Relaxed point defects in LiNO3 (P4332)

Each is one defect in a periodic cell, named by the atoms that it adds and removes. Nearby atoms may have rearranged, and its site needn't be the most stable one. Unless it was free, the lattice is the bulk crystal's, which may come from another functional.

One Li vacancy (Li31N32O96, charge -1), relaxed in r2SCAN:
159
Lattice="13.8945 0 0 0 13.8945 0 0 0 13.8945" pbc="T T T"
O 4.359 1.72 0.009
O 11.301 1.724 0.023
O 4.344 8.674 0.025
O 11.294 8.672 0.023
N 0.874 0.873 0.873
N 7.817 0.873 0.867
Li 13.036 2.625 0.884
Li 6.091 2.698 0.914
O 1.755 6.927 0.858
O 8.718 6.934 0.857
N 0.866 7.817 0.87
N 7.827 7.825 0.87
Li 6.081 9.546 0.878
Li 13.038 9.552 0.873
O 1.77 13.879 0.87
O 8.72 13.878 0.865
O 6.98 4.343 1.7
O 0.007 4.357 1.719
O 0.024 11.302 1.724
O 6.973 11.298 1.722
O 6.93 0.863 1.758
O 13.88 0.869 1.769
O 6.941 7.829 1.764
O 13.87 7.82 1.761
O 5.191 3.444 2.568
O 12.132 3.43 2.606
N 6.06 4.337 2.619
N 13.015 4.339 2.613
Li 7.757 5.992 2.589
O 5.183 10.398 2.593
O 12.133 10.396 2.6
N 6.081 11.285 2.615
N 13.028 11.288 2.616
Li 0.884 13.036 2.626
Li 7.804 13.045 2.61
Li 0.904 6.089 2.692
O 2.557 5.194 3.442
O 9.563 5.192 3.426
O 2.603 12.128 3.433
O 9.553 12.134 3.44
O 6.108 5.218 3.499
O 13.002 5.218 3.515
O 6.088 12.157 3.525
O 13.031 12.161 3.526
O 8.675 0.025 4.342
Li 11.276 4.342 4.329
N 2.6 6.062 4.336
N 9.561 6.085 4.315
O 1.673 6.975 4.345
O 8.677 6.981 4.318
Li 4.327 11.272 4.339
Li 11.282 11.283 4.335
N 2.61 13.009 4.343
N 9.566 13.029 4.332
O 1.718 0.003 4.36
O 3.432 2.561 5.193
O 10.396 2.597 5.184
O 3.476 6.111 5.221
O 10.451 6.078 5.216
O 10.385 9.55 5.183
O 3.426 9.557 5.188
O 3.511 12.994 5.222
O 10.47 13.03 5.211
Li 2.577 7.762 5.986
Li 2.695 0.901 6.091
Li 9.545 0.879 6.078
N 4.33 2.609 6.058
N 11.283 2.616 6.082
O 5.206 3.494 6.109
O 12.156 3.525 6.089
Li 9.546 7.796 6.058
N 4.316 9.556 6.081
N 11.272 9.564 6.082
O 5.217 10.445 6.071
O 12.151 10.469 6.086
O 0.859 1.755 6.928
O 7.827 1.764 6.936
O 0.856 8.72 6.935
O 7.816 8.715 6.926
O 4.348 1.683 6.971
O 11.297 1.722 6.973
O 4.318 8.675 6.979
O 11.283 8.672 6.973
N 0.871 0.865 7.817
N 7.825 0.872 7.823
Li 5.988 2.585 7.753
Li 13.044 2.611 7.802
O 1.763 6.94 7.826
O 8.712 6.929 7.814
N 0.87 7.827 7.825
N 7.82 7.822 7.818
Li 6.059 9.547 7.793
Li 13.03 9.549 7.81
O 1.763 13.869 7.82
O 8.72 13.869 7.818
O 6.936 0.86 8.716
O 13.877 0.866 8.72
O 0.026 4.344 8.673
O 6.976 4.322 8.667
O 6.929 7.819 8.71
O 13.868 7.823 8.72
O 0.024 11.294 8.673
O 6.973 11.284 8.67
Li 0.88 6.081 9.543
Li 7.793 6.061 9.54
O 5.186 10.385 9.548
O 12.131 10.394 9.548
Li 7.811 13.032 9.545
O 5.19 3.425 9.554
O 12.135 3.441 9.551
N 6.081 4.317 9.552
N 13.029 4.333 9.564
N 6.083 11.273 9.562
N 13.029 11.282 9.565
Li 0.874 13.038 9.552
O 2.597 5.183 10.395
O 6.073 5.217 10.443
O 9.549 5.186 10.378
O 2.603 12.136 10.391
O 9.55 12.133 10.389
O 13.03 5.213 10.468
O 6.087 12.151 10.469
O 13.033 12.158 10.473
O 1.725 0.024 11.301
O 8.673 0.025 11.292
Li 4.343 4.327 11.274
Li 11.282 4.336 11.28
N 2.617 6.08 11.283
N 9.562 6.082 11.268
O 1.723 6.972 11.296
O 8.67 6.972 11.28
Li 4.336 11.281 11.281
Li 11.283 11.284 11.282
N 2.617 13.028 11.285
N 9.565 13.029 11.279
O 3.435 2.606 12.132
O 10.395 2.601 12.131
O 10.467 6.084 12.148
O 10.393 9.548 12.128
O 3.441 9.551 12.132
O 3.526 6.088 12.156
O 3.526 13.03 12.16
O 10.472 13.033 12.156
Li 2.628 0.884 13.037
Li 9.551 0.873 13.037
N 4.342 2.613 13.017
N 11.286 2.616 13.027
O 5.219 3.516 13.008
O 12.16 3.525 13.031
Li 2.611 7.803 13.043
Li 9.548 7.809 13.028
N 4.333 9.564 13.027
N 11.281 9.564 13.027
O 5.212 10.469 13.028
O 12.157 10.472 13.032
O 0.869 1.768 13.879
O 7.82 1.765 13.871
O 0.866 8.721 13.877
O 7.821 8.719 13.868
